Relaxed surfaces of NiRhO3 (R3c)

Miller indices refer to the conventional cell with roughly a = 5.0 Å, c = 13.5 Å. A slab's termination, or an adsorbate's site, needn't be the most stable one. Unless it was free, the lattice is the bulk crystal's, which may come from another functional.

A (01-12) slab (6 Ni, 18 O and 6 Rh atoms, net moment 6 μB), relaxed in r2SCAN with the first 16 atoms held:
30
Lattice="5.0079 0 0 0 5.3598 0 0 0 23.8666" pbc="T T F"
O 1.702 2.38 5.975
O 0.802 5.059 5.975
Ni 2.43 0.602 6.321
Ni 0.074 3.282 6.321
O 4.029 1.757 6.874
O 3.483 4.437 6.874
Rh 0.004 0.177 7.704
Rh 2.5 2.857 7.704
O 1.766 1.037 8.183
O 0.738 3.717 8.183
O 4.203 0.129 9.572
O 3.308 2.809 9.572
Ni 2.504 0.989 9.945
Ni 0 3.669 9.945
O 0.98 2.137 10.622
O 1.524 4.817 10.622
Rh 4.998 0.556 11.375
Rh 2.514 3.236 11.375
O 3.226 1.386 11.799
O 4.286 4.066 11.799
O 0.806 0.445 13.203
O 1.698 3.125 13.203
Ni 2.529 1.343 13.61
Ni 4.983 4.023 13.61
O 4.054 2.514 14.299
O 3.458 5.194 14.299
Rh 0.073 0.92 14.97
Rh 2.431 3.6 14.97
O 1.787 1.769 15.389
O 0.717 4.449 15.389

A (01-12) slab with H2O added as an adsorbate (2 H, 12 Ni, 37 O and 12 Rh atoms, net moment 12 μB), relaxed in r2SCAN with the first 32 atoms held:
63
Lattice="5.0079 5.3598 0 -5.0079 5.3598 0 0 0 23.8666" pbc="T T F"
O 1.702 2.38 5.975
O -4.206 5.059 5.975
O 0.802 5.059 5.975
O 1.702 7.739 5.975
Ni 0.074 3.282 6.321
Ni -2.578 5.962 6.321
Ni 2.43 5.962 6.321
Ni 0.074 8.642 6.321
O -0.979 1.757 6.874
O -1.525 4.437 6.874
O 3.483 4.437 6.874
O -0.979 7.117 6.874
Rh 0.004 0.177 7.704
Rh -2.508 2.857 7.704
Rh 2.5 2.857 7.704
Rh 0.004 5.537 7.704
O 0.738 3.717 8.183
O -3.242 6.396 8.183
O 1.766 6.396 8.183
O 0.738 9.076 8.183
O -1.699 2.809 9.572
O -0.804 5.489 9.572
O 4.203 5.489 9.572
O -1.699 8.169 9.572
Ni 0 3.669 9.945
Ni -2.504 6.349 9.945
Ni 2.504 6.349 9.945
Ni 0 9.029 9.945
O 0.98 2.137 10.622
O -3.484 4.817 10.622
O 1.524 4.817 10.622
O 0.98 7.496 10.622
Rh -0.012 0.557 11.377
Rh -2.493 3.236 11.376
Rh 2.512 3.235 11.375
Rh 0.001 5.913 11.371
O -0.716 4.065 11.798
O -1.783 6.74 11.784
O 3.222 6.746 11.801
O -0.722 9.425 11.794
O 1.685 3.122 13.201
O -4.209 5.804 13.215
O 0.817 5.807 13.211
O 1.693 8.483 13.203
Ni -0.025 4.028 13.604
Ni -2.494 6.697 13.593
Ni 2.512 6.707 13.607
Ni -0.027 9.379 13.602
O -0.967 2.511 14.289
O -1.559 5.177 14.275
O 3.449 5.203 14.27
O -0.975 7.874 14.268
Rh 0.055 0.911 14.977
Rh -2.586 3.59 14.971
Rh 2.425 3.623 14.955
Rh 0.025 6.274 14.975
O 0.692 4.438 15.378
O -3.22 7.138 15.441
O 1.771 7.117 15.383
O 0.701 9.797 15.403
H -1.923 6.754 16.458
O -0.998 6.576 16.814
H -0.688 7.399 17.21

A (01-12) slab with NH3 added as an adsorbate (3 H, 1 N, 12 Ni, 36 O and 12 Rh atoms, net moment 12 μB), relaxed in r2SCAN with the first 32 atoms held:
64
Lattice="5.0079 5.3598 0 -5.0079 5.3598 0 0 0 23.8666" pbc="T T F"
O 1.702 2.38 5.975
O -4.206 5.059 5.975
O 0.802 5.059 5.975
O 1.702 7.739 5.975
Ni 0.074 3.282 6.321
Ni -2.578 5.962 6.321
Ni 2.43 5.962 6.321
Ni 0.074 8.642 6.321
O -0.979 1.757 6.874
O -1.525 4.437 6.874
O 3.483 4.437 6.874
O -0.979 7.117 6.874
Rh 0.004 0.177 7.704
Rh -2.508 2.857 7.704
Rh 2.5 2.857 7.704
Rh 0.004 5.537 7.704
O 0.738 3.717 8.183
O -3.242 6.396 8.183
O 1.766 6.396 8.183
O 0.738 9.076 8.183
O -1.699 2.809 9.572
O -0.804 5.489 9.572
O 4.203 5.489 9.572
O -1.699 8.169 9.572
Ni 0 3.669 9.945
Ni -2.504 6.349 9.945
Ni 2.504 6.349 9.945
Ni 0 9.029 9.945
O 0.98 2.137 10.622
O -3.484 4.817 10.622
O 1.524 4.817 10.622
O 0.98 7.496 10.622
Rh -0.011 0.556 11.377
Rh -2.493 3.236 11.377
Rh 2.513 3.235 11.377
Rh 0.003 5.911 11.37
O -0.716 4.066 11.799
O -1.779 6.742 11.792
O 3.222 6.744 11.797
O -0.721 9.425 11.795
O 1.688 3.125 13.204
O -4.203 5.806 13.211
O 0.812 5.804 13.202
O 1.692 8.484 13.201
Ni -0.02 4.041 13.612
Ni -2.486 6.701 13.605
Ni 2.512 6.7 13.603
Ni -0.025 9.381 13.606
O -0.963 2.518 14.281
O -1.551 5.19 14.298
O 3.454 5.199 14.278
O -0.971 7.877 14.284
Rh 0.057 0.922 14.97
Rh -2.579 3.595 14.967
Rh 2.427 3.618 14.961
Rh 0.044 6.288 15.001
O 0.705 4.451 15.41
O -3.24 7.15 15.439
O 1.79 7.123 15.393
O 0.713 9.809 15.416
H -1.773 6.762 16.705
N -0.766 6.649 16.876
H -0.373 7.501 17.263
H -0.602 5.881 17.517
